Relaxed structures from a DFT study of the I2 stacking fault on (0001) in a random wurtzite Al0.833Y0.167N alloy

They can include metastable forms and reference structures, such as a clean host or a free molecule. Learned potentials proposed many of the starting structures, and made any amorphous part.

The alloy (Al60N72Y12), relaxed in r2SCAN:
144
Lattice="9.6816 -5.5897 0 0 11.1794 0 -1.6136 -0.9316 15.3808" pbc="T T T"
Al 8.073 2.812 0.138
Al 0.028 -0.007 0.214
Al 3.122 -0.047 0.239
Al 4.738 2.84 0.2
Al 6.407 5.6 0.239
Al 1.674 8.342 0.21
Al 4.72 8.339 0.247
Y 6.311 0.119 0.335
Al 1.686 2.773 0.29
Al 3.259 5.599 0.267
Y 8.104 -2.899 0.371
Al 0.1 5.677 0.394
N 8.03 2.51 1.994
N -0.077 0.239 2.121
N 4.587 2.627 2.107
N 6.512 5.823 2.146
N 1.891 8.254 2.094
N 4.888 -2.746 2.218
N 3.161 -0.064 2.192
N 3.358 5.578 2.194
N 1.589 2.815 2.363
N 0.07 5.628 2.403
N 8.006 -2.715 2.54
N 6.341 -0.032 2.535
Al 3.306 -1.907 2.818
Al 1.574 0.873 2.791
Y 6.378 3.709 2.798
Al 3.254 3.766 2.81
Al 1.815 6.522 2.818
Al 4.921 6.617 2.825
Y 0.065 9.255 2.753
Al 8.053 -4.561 2.941
Al 4.695 0.892 2.899
Al 7.973 0.883 2.889
Al -0.065 3.757 2.914
Al 6.406 -1.849 3.03
N 3.307 -1.908 4.747
N 1.565 0.53 4.697
N 3.533 3.917 4.733
N 1.937 6.681 4.677
N 4.732 0.977 4.798
N 7.785 1.097 4.771
N -0.209 3.659 4.766
N 4.995 6.602 4.758
N 8.064 -4.702 4.86
N 6.409 -1.839 4.959
N 6.529 3.792 4.995
N -0.004 9.151 4.956
Y 1.674 2.701 5.168
Al 3.256 -0.125 5.338
Y 0.028 5.739 5.298
Al 3.414 5.747 5.347
Al -0.075 -0.16 5.405
Al 6.362 0.042 5.432
Al 4.955 2.808 5.409
Al 1.728 8.415 5.427
Al 4.857 -2.799 5.45
Al 8.007 -2.833 5.472
Al 8.027 2.809 5.521
Al 6.463 5.61 5.477
N 3.441 -0.157 7.201
N -0.229 -0.183 7.256
N 5.058 2.653 7.252
N 1.452 2.848 7.315
N 3.255 5.905 7.257
N 1.636 8.446 7.35
N 4.855 -2.814 7.376
N 8.095 2.743 7.407
N 6.359 5.554 7.402
N 8.057 -2.837 7.475
N 6.518 -0.006 7.464
N 0.06 5.654 7.502
Al 8.002 -4.806 7.918
Al 3.274 -1.889 7.943
Al 6.419 -1.891 7.936
Al 4.843 0.903 7.872
Al 6.509 3.649 7.946
Y 3.292 3.806 7.931
Al -0.027 9.252 7.948
Y 1.588 0.806 8.004
Al 8.159 0.957 8.004
Al 0.023 3.812 7.979
Al 1.654 6.633 7.988
Al 4.85 6.577 8.02
N 8.094 -5.035 9.783
N 6.249 -1.961 9.834
N 4.462 1.122 9.755
N 3.135 -1.786 9.864
N 8.32 1.062 9.871
N 6.433 3.594 9.885
N 0.249 3.882 9.867
N 1.685 6.598 9.895
N 0.048 9.297 9.88
N 4.82 6.463 10.012
N 3.208 3.769 10.115
N 1.498 0.972 10.207
Y 6.372 0.172 10.347
Y 8.159 -2.927 10.355
Al 4.69 -2.763 10.451
Al 8.149 2.82 10.515
Al 6.513 5.425 10.467
Al 3.13 5.584 10.547
Al 0.108 5.656 10.504
Al 1.602 8.398 10.504
Al -0.003 -0.127 10.592
Al 3.126 0.049 10.594
Al 4.767 2.858 10.551
Al 1.644 2.843 10.654
N 4.611 -2.622 12.314
N 8.12 2.806 12.448
N 2.914 5.469 12.401
N 6.742 5.456 12.361
N 1.539 8.34 12.424
N 0.098 -0.125 12.483
N 3.237 0.043 12.505
N 6.418 0.372 12.546
N 4.827 2.938 12.454
N -0.083 5.553 12.465
N 8.31 -2.967 12.565
N 1.618 2.768 12.567
Y 4.797 6.45 12.862
Al 3.074 -1.848 13.033
Y 6.51 -1.755 13.036
Al 6.529 3.705 13.042
Al 8.257 -4.781 13.073
Al 1.608 0.909 13.057
Al 8.099 1.013 13.085
Al 4.782 1.124 13.07
Al 3.162 3.725 13.08
Al 1.503 6.49 13.059
Al 0.003 9.267 13.088
Al 0.06 3.7 13.16
N 2.967 -1.994 14.936
N 4.772 1.25 14.933
N -1.348 0.806 14.962
N 1.615 0.885 15.008
N 3.197 3.741 15.036
N 6.468 3.776 15.004
N 4.608 6.447 15.046
N 1.568 6.46 14.976
N -1.559 6.557 15.026
N -0.047 9.248 15.037
N 0.046 3.729 15.13
N 6.621 -1.709 15.229

The alloy (Al60N72Y12), relaxed in r2SCAN:
144
Lattice="9.6816 -5.5897 0 0 11.1794 0 0 1.8632 15.3768" pbc="T T T"
Al 9.68 5.602 0.142
Al 3.272 -0.035 0.19
Al 1.642 2.825 0.21
Y 8.001 2.859 0.215
Al 6.306 -0.051 0.297
Al 4.726 2.746 0.269
Y 0.043 5.547 0.281
Al 3.322 5.585 0.308
Al 6.387 5.574 0.267
Al 4.866 8.386 0.331
Al 1.718 8.465 0.323
Al 8.036 -2.777 0.353
N 9.624 5.308 1.988
N 3.481 -0.129 2.08
N 1.546 3.057 2.121
N 8.133 -2.543 2.232
N 6.477 0.039 2.246
N 4.758 2.721 2.213
N 6.205 5.382 2.151
N 4.939 8.379 2.244
N 1.653 8.413 2.34
N 7.969 2.744 2.448
N 3.214 5.619 2.37
N 9.626 0.105 2.466
Y 1.659 0.888 2.734
Al 4.896 0.882 2.83
Al 3.192 3.677 2.804
Y 7.978 6.506 2.808
Al 4.874 6.551 2.827
Al 3.39 9.319 2.813
Al 6.52 -1.768 2.86
Al 9.679 -1.731 2.935
Al 6.327 3.649 2.885
Al 9.574 3.673 2.865
Al 1.548 6.558 2.891
Al 8.019 0.944 3
N 3.179 3.341 4.714
N 1.389 6.463 4.744
N 5.147 6.704 4.743
N 3.516 9.472 4.674
N 6.592 -1.78 4.78
N 4.903 0.883 4.755
N 6.361 3.748 4.792
N 9.388 3.891 4.752
N 9.679 -1.883 4.859
N 1.599 0.776 4.941
N 8.022 0.958 4.936
N 8.138 6.585 5.001
Y 3.276 5.514 5.172
Al 4.871 2.67 5.337
Y 1.62 8.533 5.317
Al 5.006 8.541 5.342
Al 3.323 0.03 5.424
Al 6.467 0.003 5.446
Al 1.532 2.643 5.398
Al 7.976 2.832 5.437
Al 6.566 5.59 5.408
Al 8.074 -2.77 5.467
Al 9.614 -0.027 5.475
Al 9.636 5.604 5.516
N 1.376 2.609 7.246
N 5.056 2.64 7.202
N 4.856 8.702 7.243
N 3.242 0.06 7.347
N 6.667 5.44 7.253
N 3.074 5.662 7.324
N 7.972 -2.833 7.39
N 6.473 -0.011 7.372
N 0.027 11.124 7.409
N 9.669 -0.03 7.478
N 8.136 2.786 7.467
N 1.673 8.455 7.521
Al 9.611 -2.006 7.905
Al 4.882 0.906 7.932
Al 6.461 3.691 7.88
Al 8.118 6.442 7.94
Y 4.918 6.615 7.949
Al 6.457 -1.809 7.987
Al 1.587 0.871 7.951
Al 8.03 0.91 7.954
Y 3.193 3.602 7.977
Al 1.64 6.614 7.99
Al 0.087 9.342 8.019
Al 3.273 9.432 7.999
N 4.747 0.996 9.844
N 0.02 3.36 9.763
N 6.085 3.902 9.763
N 6.431 -1.929 9.946
N 7.859 0.842 9.86
N 1.67 0.921 9.889
N 8.037 6.391 9.888
N 1.872 6.679 9.876
N 0.255 9.449 9.888
N 3.326 9.395 9.916
N 4.846 6.576 10.144
N 3.104 3.752 10.177
Al 8.095 -2.927 10.422
Al 6.289 -0.016 10.415
Y 7.993 2.976 10.394
Y 0.097 5.461 10.358
Al 3.227 0.017 10.524
Al 1.751 8.462 10.504
Al 0.083 11.225 10.499
Al 1.59 2.683 10.593
Al 4.727 2.82 10.563
Al 3.282 5.622 10.62
Al 6.38 5.626 10.573
Al 4.787 8.396 10.595
N 8.324 -2.872 12.289
N 6.169 0.071 12.258
N 0.057 11.234 12.418
N 3.167 -0.026 12.463
N 1.654 2.724 12.507
N 4.816 2.791 12.463
N 3.277 5.534 12.504
N 6.448 5.634 12.496
N 4.597 8.275 12.477
N 1.599 8.377 12.453
N 8.062 3.152 12.633
N 0.246 5.471 12.581
Al 4.73 0.937 13.043
Y 8.02 0.978 12.965
Al 3.21 3.704 13.049
Al 8.13 6.545 12.958
Al 0.094 9.441 13.049
Y 6.464 -1.937 13.06
Al 1.627 0.917 13.083
Al 0.113 3.662 13.098
Al 6.342 3.786 13.115
Al 1.756 6.502 13.07
Al 4.797 6.48 13.079
Al 3.157 9.309 13.124
N 8.021 6.802 14.843
N 0.249 9.485 14.941
N 4.794 0.854 14.97
N 1.653 0.96 15.009
N 6.174 3.594 14.997
N 3.167 3.679 15.02
N 1.896 6.455 14.964
N 4.858 6.476 15.024
N 7.806 0.833 15.112
N 0 3.763 15.056
N 3.283 9.316 15.101
N 6.454 9.294 15.308

The alloy (Al60N72Y12), relaxed in r2SCAN:
144
Lattice="9.6816 -5.5897 0 0 11.1794 0 1.6136 -0.9316 15.3828" pbc="T T T"
Al 3.24 0.041 0.209
Y 1.587 2.77 0.169
Al 7.991 2.818 0.184
Al 9.615 5.603 0.213
Al 1.628 8.431 0.155
Al 4.883 -2.812 0.251
Al 6.342 -0.038 0.323
Y 9.643 0.139 0.333
Al 4.885 2.78 0.303
Al 6.484 5.552 0.313
Al 3.33 5.689 0.31
Al 7.961 -2.878 0.364
N 1.567 8.104 2.003
N 9.715 -5.341 2.115
N 5.08 -2.902 2.144
N 3.156 0.258 2.112
N 7.834 2.612 2.098
N 6.574 5.54 2.226
N 8.118 -2.779 2.291
N 6.366 -0.057 2.254
N 3.275 5.619 2.336
N 4.817 2.811 2.36
N 1.545 2.897 2.392
N 9.595 -0.037 2.53
Al 6.524 -1.911 2.848
Al 4.791 0.882 2.814
Al 6.482 3.734 2.818
Y 9.6 3.725 2.794
Al 5.02 6.515 2.807
Y 3.267 9.286 2.772
Al 8.132 -4.588 2.854
Al 7.937 0.877 2.895
Al 1.591 1.063 2.871
Al 3.15 3.75 2.858
Al 1.532 6.478 2.899
Al 9.648 -1.858 3.013
N 4.785 0.544 4.72
N 2.991 3.65 4.715
N 6.757 3.891 4.737
N 5.145 6.661 4.672
N 8.212 -4.6 4.774
N 6.528 -1.916 4.768
N 1.6 0.897 4.818
N 7.974 0.96 4.796
N 1.346 6.68 4.78
N 9.646 -1.852 4.944
N 9.757 3.784 4.992
N 3.221 9.161 4.968
Y 4.88 2.712 5.176
Al 6.482 -0.125 5.339
Y 3.251 5.713 5.317
Al 6.627 5.727 5.345
Al 4.945 -2.775 5.426
Al 8.087 -2.808 5.442
Al 3.141 -0.147 5.404
Al 9.598 0.03 5.426
Al 8.182 2.794 5.405
Al 9.694 -5.574 5.471
Al 1.549 2.75 5.469
Al 1.576 8.397 5.524
N 6.664 -0.154 7.203
N 8.284 2.645 7.244
N 6.473 5.893 7.25
N 4.861 -2.74 7.35
N 2.989 -0.175 7.255
N 4.682 2.86 7.33
N 8.086 -2.818 7.366
N 9.592 5.551 7.396
N 1.643 8.334 7.411
N 9.749 -0.017 7.462
N 1.608 2.753 7.474
N 3.29 5.654 7.522
Al 6.502 -1.892 7.929
Al 9.648 -1.901 7.94
Al 1.544 0.79 7.927
Al 8.075 0.897 7.868
Al 9.731 3.641 7.938
Al 3.205 9.258 7.947
Al 8.072 -4.61 7.997
Y 4.81 0.806 8.003
Al 3.252 3.814 8.001
Y 6.534 3.805 7.954
Al 1.701 6.548 8.006
Al 4.89 6.634 8.001
N 7.7 1.114 9.747
N 9.476 -1.982 9.841
N 6.371 -1.794 9.844
N 1.629 0.568 9.793
N 3.287 -1.861 9.886
N 9.644 3.583 9.87
N 3.481 3.893 9.89
N 4.936 6.611 9.919
N 1.861 6.664 9.871
N 8.041 6.45 9.965
N 6.459 3.774 10.146
N 4.732 0.965 10.216
Al 7.907 -2.808 10.429
Y 9.604 0.153 10.351
Y 1.711 2.672 10.386
Al 9.702 5.421 10.425
Al 4.845 -2.76 10.522
Al 3.349 5.69 10.495
Al 1.69 8.436 10.487
Al 3.211 -0.106 10.611
Al 6.371 0.029 10.566
Al 4.894 2.845 10.647
Al 7.997 2.828 10.583
Al 6.388 5.591 10.588
N 7.793 -2.708 12.281
N 9.91 5.415 12.289
N 3.182 5.639 12.437
N 1.672 8.45 12.399
N 3.281 -0.049 12.53
N 6.498 0.007 12.458
N 4.877 2.777 12.541
N 8.058 2.84 12.515
N 6.189 5.471 12.463
N 4.786 8.399 12.464
N 9.672 0.301 12.555
N 1.874 2.659 12.616
Y 9.645 -1.838 13.035
Al 1.659 0.811 13.047
Al 4.901 0.92 13.002
Al 9.745 3.675 13.04
Y 8.073 6.427 12.995
Al 1.635 6.67 13.015
Al 3.229 -1.857 13.089
Al 6.351 -1.83 13.066
Al 8.027 1.003 13.132
Al 6.413 3.697 13.128
Al 3.351 3.794 13.069
Al 4.77 6.54 13.079
N 11.005 -4.774 14.909
N 5.07 0.856 14.922
N 1.593 6.839 14.898
N 6.401 -1.895 15.031
N 3.227 -1.801 15.035
N 8.046 0.896 15.048
N 9.65 3.716 15.006
N 3.449 3.943 14.956
N 4.883 6.589 15.013
N 6.499 3.716 15.106
N 9.442 -2.003 15.209
N 8.025 6.439 15.205

The alloy (Al60N72Y12), relaxed in r2SCAN:
144
Lattice="9.6816 -5.5897 0 0 11.1794 0 0 -1.8632 15.3542" pbc="T T T"
Y 8.02 1.048 0.092
Al 3.321 -1.832 0.192
Y 0.08 3.601 0.152
Al 3.283 3.76 0.244
Al 6.329 3.863 0.203
Al 1.742 6.539 0.228
Al 0.088 9.441 0.187
Al 1.65 0.83 0.275
Al 4.733 0.988 0.277
Al 4.821 6.547 0.309
Al 6.374 -1.907 0.378
Al 8.048 6.409 0.352
N 3.502 -1.777 2.077
N 6.22 3.968 2.09
N 0.027 9.596 2.062
N 1.669 0.917 2.222
N 3.19 3.681 2.241
N 1.577 6.234 2.156
N 4.788 6.57 2.215
N 8.065 -4.616 2.281
N 6.468 -1.876 2.303
N 8.018 0.77 2.294
N 4.841 0.991 2.267
N 9.637 -1.924 2.402
Al 4.906 -2.801 2.839
Al 3.286 -0.064 2.774
Al 1.549 2.744 2.815
Al 4.851 2.893 2.788
Al 3.266 5.543 2.79
Al 6.409 5.71 2.831
Y 1.696 8.356 2.773
Al 8.049 -2.79 2.94
Al 9.585 -0.088 2.863
Al 6.43 -0.04 2.877
Al 0.012 0.105 2.859
Y 7.988 2.908 2.864
N 3.19 -0.4 4.714
N 1.381 2.635 4.681
N 5.148 2.972 4.738
N 3.457 5.699 4.677
N 9.657 -5.626 4.818
N 4.895 -2.866 4.771
N 6.393 -0.002 4.8
N 9.418 0.122 4.794
N 6.566 5.663 4.767
N 8.031 -2.777 4.907
N 1.597 8.232 4.983
N 8.142 2.86 5.055
Y 3.286 1.762 5.16
Al 4.887 -1.071 5.347
Y 1.599 4.704 5.349
Al 4.984 4.81 5.347
Al 6.475 -3.728 5.449
Al 1.524 -1.087 5.404
Al 6.576 1.849 5.413
Al 3.306 7.452 5.435
Al 9.607 -3.786 5.471
Al 7.99 -0.913 5.477
Al 9.644 1.852 5.53
Al 8.064 4.687 5.489
N 5.062 -1.086 7.211
N 4.852 4.985 7.247
N 1.363 -1.108 7.26
N 6.659 1.704 7.264
N 3.051 1.94 7.298
N 6.486 -3.733 7.389
N 7.967 4.629 7.406
N 0.024 7.388 7.425
N 3.241 7.511 7.356
N 9.662 -3.767 7.487
N 8.134 -0.956 7.494
N 1.659 4.712 7.545
Al 9.602 -5.73 7.935
Al 4.882 -2.82 7.93
Al 6.467 -0.041 7.899
Al 8.116 2.712 7.933
Y 4.907 2.889 7.914
Al 1.582 8.32 7.943
Al 8.042 -2.822 7.996
Y 3.193 -0.123 7.959
Al 1.619 2.867 8.01
Al 0.072 5.611 8.032
Al 6.456 5.646 7.997
Al 3.262 5.707 7.997
N 4.753 -2.715 9.841
N 0.009 -0.37 9.798
N 6.102 0.175 9.782
N 7.89 -2.881 9.92
N 8.039 2.659 9.879
N 1.852 2.942 9.891
N 0.232 5.722 9.9
N 3.312 5.677 9.905
N 1.67 8.368 9.883
N 6.434 5.529 9.954
N 4.834 2.856 10.105
N 3.107 0.037 10.159
Al 6.284 -3.736 10.415
Y 0.118 1.704 10.444
Al 8.085 4.496 10.449
Y 7.99 -0.732 10.466
Al 1.738 4.742 10.491
Al 0.082 7.502 10.507
Al 3.236 7.48 10.517
Al 1.608 -1.055 10.578
Al 4.729 -0.889 10.569
Al 3.283 1.903 10.613
Al 6.376 1.923 10.551
Al 4.779 4.678 10.56
N 6.141 -3.643 12.25
N 8.289 4.493 12.328
N 4.576 4.572 12.419
N 1.577 4.663 12.426
N 0.067 7.492 12.438
N 1.688 -1.028 12.473
N 4.819 -0.884 12.474
N 3.257 1.833 12.499
N 6.422 1.96 12.461
N 3.194 7.448 12.453
N 0.248 1.651 12.722
N 8.037 -0.567 12.768
Y 8.015 -2.779 12.889
Al 8.118 2.734 13.037
Y 6.44 5.521 13.028
Al 4.747 -2.729 13.055
Al 0.107 -0.232 13.1
Al 3.194 0.007 13.058
Al 6.304 0.173 13.125
Al 1.744 2.815 13.074
Al 4.766 2.812 13.053
Al 3.16 5.602 13.078
Al 0.112 5.716 13.094
Al 1.657 8.364 13.075
N 1.868 2.943 14.923
N 9.672 -6.001 14.981
N 7.851 -2.953 15.002
N 1.73 -2.802 14.98
N 4.855 -2.729 14.981
N 3.133 0.032 15.014
N 6.11 0.221 14.991
N 8.03 2.724 14.972
N 4.801 2.9 14.967
N 3.303 5.651 15.009
N 0.307 5.766 14.985
N 6.454 5.545 15.247

The alloy (Al60N72Y12), relaxed in r2SCAN:
144
Lattice="9.6816 -5.5897 0 0 11.1794 0 1.6136 0.9316 15.3602" pbc="T T T"
Al 1.658 0.904 0.186
Al 4.818 0.99 0.158
Y 0.095 3.623 0.226
Al 3.328 3.746 0.236
Al 1.731 6.576 0.227
Al 3.228 9.244 0.234
Al 0.067 9.32 0.186
Al 6.342 -1.878 0.349
Y 8.054 1.111 0.264
Al 6.413 3.826 0.268
Al 4.818 6.525 0.318
Al 7.995 6.476 0.257
N 5.157 1.009 2.038
N 1.671 1.189 2.068
N 9.619 3.489 2.062
N 7.891 6.709 2.149
N 3.3 3.705 2.197
N 1.559 6.455 2.166
N 3.194 9.02 2.16
N 6.412 -1.826 2.254
N 6.488 3.797 2.269
N 4.791 6.462 2.296
N 9.699 -1.816 2.478
N 8.122 0.916 2.503
Al 4.923 2.729 2.739
Al 3.126 5.542 2.742
Y 3.363 -0.036 2.786
Y 9.657 5.602 2.802
Al 6.472 5.689 2.832
Al 1.51 8.272 2.752
Al 4.883 8.328 2.818
Al 8.043 -2.7 2.896
Al 6.544 -0.015 2.879
Al 8.064 2.766 2.904
Al 1.655 2.876 2.912
Al 9.699 0.004 2.997
N 2.912 5.466 4.606
N 4.804 2.393 4.684
N 1.309 8.52 4.688
N 5.051 8.494 4.703
N 8.157 -2.726 4.819
N 6.489 -0.072 4.806
N 8.011 2.838 4.811
N 6.71 5.77 4.786
N 1.612 2.745 4.857
N 3.207 -0.157 4.99
N 9.656 0.04 4.956
N 9.735 5.656 5.012
Y 4.824 4.567 5.112
Al 6.497 1.738 5.343
Y 3.17 7.516 5.326
Al 3.149 1.7 5.42
Al 8.165 4.676 5.423
Al 6.574 7.609 5.383
Al 9.672 -3.704 5.486
Al 4.911 -0.935 5.462
Al 8.083 -0.925 5.466
Al 9.593 1.902 5.475
Al 1.525 4.598 5.482
Al 1.557 10.241 5.501
N 6.671 1.719 7.209
N 2.991 1.687 7.276
N 8.268 4.518 7.271
N 4.626 4.726 7.252
N 6.458 7.78 7.278
N 9.586 -3.757 7.41
N 4.848 -0.874 7.374
N 8.091 -0.937 7.398
N 1.631 10.183 7.399
N 9.747 1.855 7.491
N 1.59 4.618 7.485
N 3.263 7.508 7.527
Al 3.19 -0.065 7.948
Al 6.491 -0.02 7.936
Al 1.539 2.658 7.938
Al 8.073 2.769 7.894
Al 9.727 5.513 7.938
Y 6.484 5.673 7.887
Al 8.07 -2.739 8.009
Al 9.651 -0.027 7.981
Y 4.808 2.684 7.977
Al 3.217 5.66 7.999
Al 1.688 8.415 8.032
Al 4.865 8.502 8.003
N 6.361 0.081 9.85
N 1.627 2.439 9.806
N 7.705 2.974 9.776
N 9.498 -0.097 9.897
N 3.277 -0.012 9.887
N 9.661 5.458 9.875
N 3.469 5.732 9.875
N 1.857 8.523 9.895
N 4.922 8.472 9.909
N 8.048 -2.851 9.975
N 6.446 5.645 10.081
N 4.723 2.836 10.184
Al 9.705 -3.886 10.449
Al 7.9 -0.928 10.426
Y 9.604 2.047 10.417
Al 4.839 -0.905 10.521
Y 1.722 4.518 10.456
Al 7.993 4.724 10.537
Al 3.354 7.529 10.485
Al 6.386 7.46 10.548
Al 1.693 10.298 10.513
Al 3.219 1.743 10.589
Al 6.349 1.903 10.579
Al 4.899 4.708 10.624
N 9.908 -3.886 12.328
N 7.761 -0.818 12.27
N 8.054 4.771 12.446
N 6.186 7.344 12.41
N 3.199 7.439 12.407
N 1.679 10.288 12.439
N 4.787 -0.944 12.462
N 3.301 1.768 12.492
N 6.448 1.901 12.485
N 4.882 4.643 12.515
N 9.659 2.222 12.667
N 1.854 4.478 12.728
Y 8.037 -2.858 12.973
Y 9.624 0.049 12.969
Al 4.829 2.808 13.031
Al 9.742 5.538 13.043
Al 1.714 8.484 13.036
Al 3.251 -0.025 13.099
Al 6.33 0.048 13.07
Al 1.714 2.595 13.086
Al 7.969 2.975 13.086
Al 3.362 5.615 13.104
Al 6.412 5.596 13.081
Al 4.769 8.375 13.064
N 1.581 2.432 14.948
N 7.807 3.033 14.927
N 1.91 8.504 14.886
N 3.291 -0.011 15.043
N 6.384 0.021 15.019
N 4.805 2.828 14.963
N 9.672 5.54 15.002
N 3.502 5.739 14.973
N 6.489 5.667 15.023
N 4.917 8.396 14.98
N 9.471 -0.078 15.107
N 8.007 8.38 15.186

The alloy (Al60N72Y12), relaxed in r2SCAN:
144
Lattice="9.6816 -5.5897 0 0 11.1794 0 -1.6136 0.9316 15.3492" pbc="T T T"
Al 3.238 -1.845 0.243
Al 1.711 0.864 0.19
Y 8.01 1.095 0.213
Y 0.106 3.602 0.217
Al 6.38 3.755 0.204
Al 0.07 9.292 0.225
Al 4.747 0.964 0.252
Al 3.318 3.783 0.268
Al 8.066 6.472 0.251
Al 1.732 6.593 0.265
Al 4.767 6.596 0.259
Al 6.352 -1.889 0.394
N 8.135 -4.398 2.121
N 1.909 1.018 2.075
N 6.436 3.521 2.088
N 4.585 6.719 2.14
N -0.037 9.028 2.142
N 3.216 -1.817 2.163
N 4.887 0.905 2.208
N 6.417 -1.822 2.319
N 3.273 3.772 2.26
N 1.57 6.481 2.265
N 8.011 0.887 2.437
N 0.101 3.722 2.496
Y 0.126 -0.035 2.808
Al 3.332 -0.011 2.798
Al 1.721 2.715 2.839
Al 4.852 2.734 2.808
Al 7.97 2.729 2.849
Y 6.385 5.642 2.796
Al 3.217 5.664 2.824
Al 1.676 8.344 2.772
Al 4.79 -2.707 2.855
Al 8.076 -2.698 2.93
Al 6.432 -0.001 2.946
Al -0.089 5.578 2.881
N 3.302 -0.067 4.737
N 4.806 2.792 4.742
N 7.77 2.961 4.747
N 1.864 8.523 4.654
N 4.937 -2.734 4.782
N 1.606 2.371 4.764
N -0.282 5.536 4.761
N 3.477 5.745 4.779
N 8.034 -2.817 4.87
N 6.397 0.023 4.907
N 6.502 5.662 5.002
N -0.017 11.028 5.006
Y 1.592 4.556 5.152
Al 3.305 1.723 5.339
Al 1.714 -0.913 5.432
Al 4.856 -0.942 5.446
Al -0.088 1.71 5.427
Al 4.943 4.643 5.394
Y -0.022 7.59 5.357
Al 3.355 7.598 5.357
Al 6.435 -3.703 5.49
Al 7.973 -0.963 5.503
Al 6.379 1.887 5.459
Al 8.004 4.673 5.517
N 3.481 1.698 7.2
N 5.053 4.493 7.245
N -0.25 1.69 7.278
N 1.424 4.714 7.298
N 3.231 7.773 7.258
N 4.87 -0.951 7.384
N 1.636 -0.87 7.352
N 8.085 4.596 7.411
N 6.348 7.412 7.412
N 8.037 -0.972 7.498
N 6.531 1.838 7.481
N 0.048 7.517 7.548
Al 7.984 -2.932 7.941
Al 3.28 -0.03 7.93
Al 4.865 2.754 7.892
Al 6.496 5.505 7.938
Y 3.284 5.666 7.891
Al -0.034 11.114 7.937
Al 4.839 -2.747 8.006
Al 6.422 -0.032 7.989
Y 1.599 2.657 7.951
Al 8.141 2.821 8.032
Al -0.001 5.661 7.996
Al 1.651 8.505 8.004
N 8.074 -3.154 9.81
N 3.137 0.077 9.837
N 4.485 2.973 9.771
N 6.267 -0.097 9.903
N 0.05 -0.016 9.876
N 8.301 2.93 9.894
N 6.425 5.456 9.877
N 0.237 5.736 9.876
N 1.698 8.475 9.909
N 4.817 8.325 9.974
N 3.221 5.648 10.091
N 1.494 2.837 10.157
Al 4.669 -0.933 10.425
Y 6.375 2.044 10.437
Y 8.179 -1.073 10.45
Al 1.614 -0.9 10.513
Al 4.763 4.719 10.548
Al 8.145 4.704 10.504
Al 6.474 7.29 10.454
Al 0.122 7.532 10.478
Al -0.005 1.743 10.572
Al 3.114 1.902 10.559
Al 1.667 4.706 10.609
Al 3.156 7.462 10.557
N 4.532 -0.825 12.265
N 6.682 7.288 12.339
N 8.126 4.686 12.429
N -0.035 7.447 12.403
N 2.951 7.357 12.425
N 1.56 10.25 12.445
N 0.083 1.765 12.472
N 3.202 1.896 12.452
N 1.648 4.647 12.505
N 4.818 4.757 12.463
N 8.315 -1.114 12.731
N 6.42 2.21 12.697
Y 6.396 0.028 12.968
Al 1.601 2.815 13.029
Al 8.164 2.89 13.048
Al 6.517 5.525 13.047
Y 4.814 8.321 12.983
Al 8.189 -3.001 13.076
Al 3.107 0.056 13.061
Al 4.703 2.941 13.077
Al 0.135 5.627 13.103
Al 3.172 5.601 13.075
Al 1.524 8.405 13.054
Al 0.015 11.151 13.081
N 8.097 -3.173 14.936
N 4.506 2.96 14.909
N -1.332 8.488 14.908
N 0.044 -0.024 15.01
N 3.183 0.033 15.003
N 1.568 2.858 14.963
N 6.448 5.511 15.009
N 3.25 5.69 15.022
N 0.27 5.766 14.979
N 1.647 8.47 14.964
N 6.256 -0.116 15.109
N 4.812 8.36 15.203
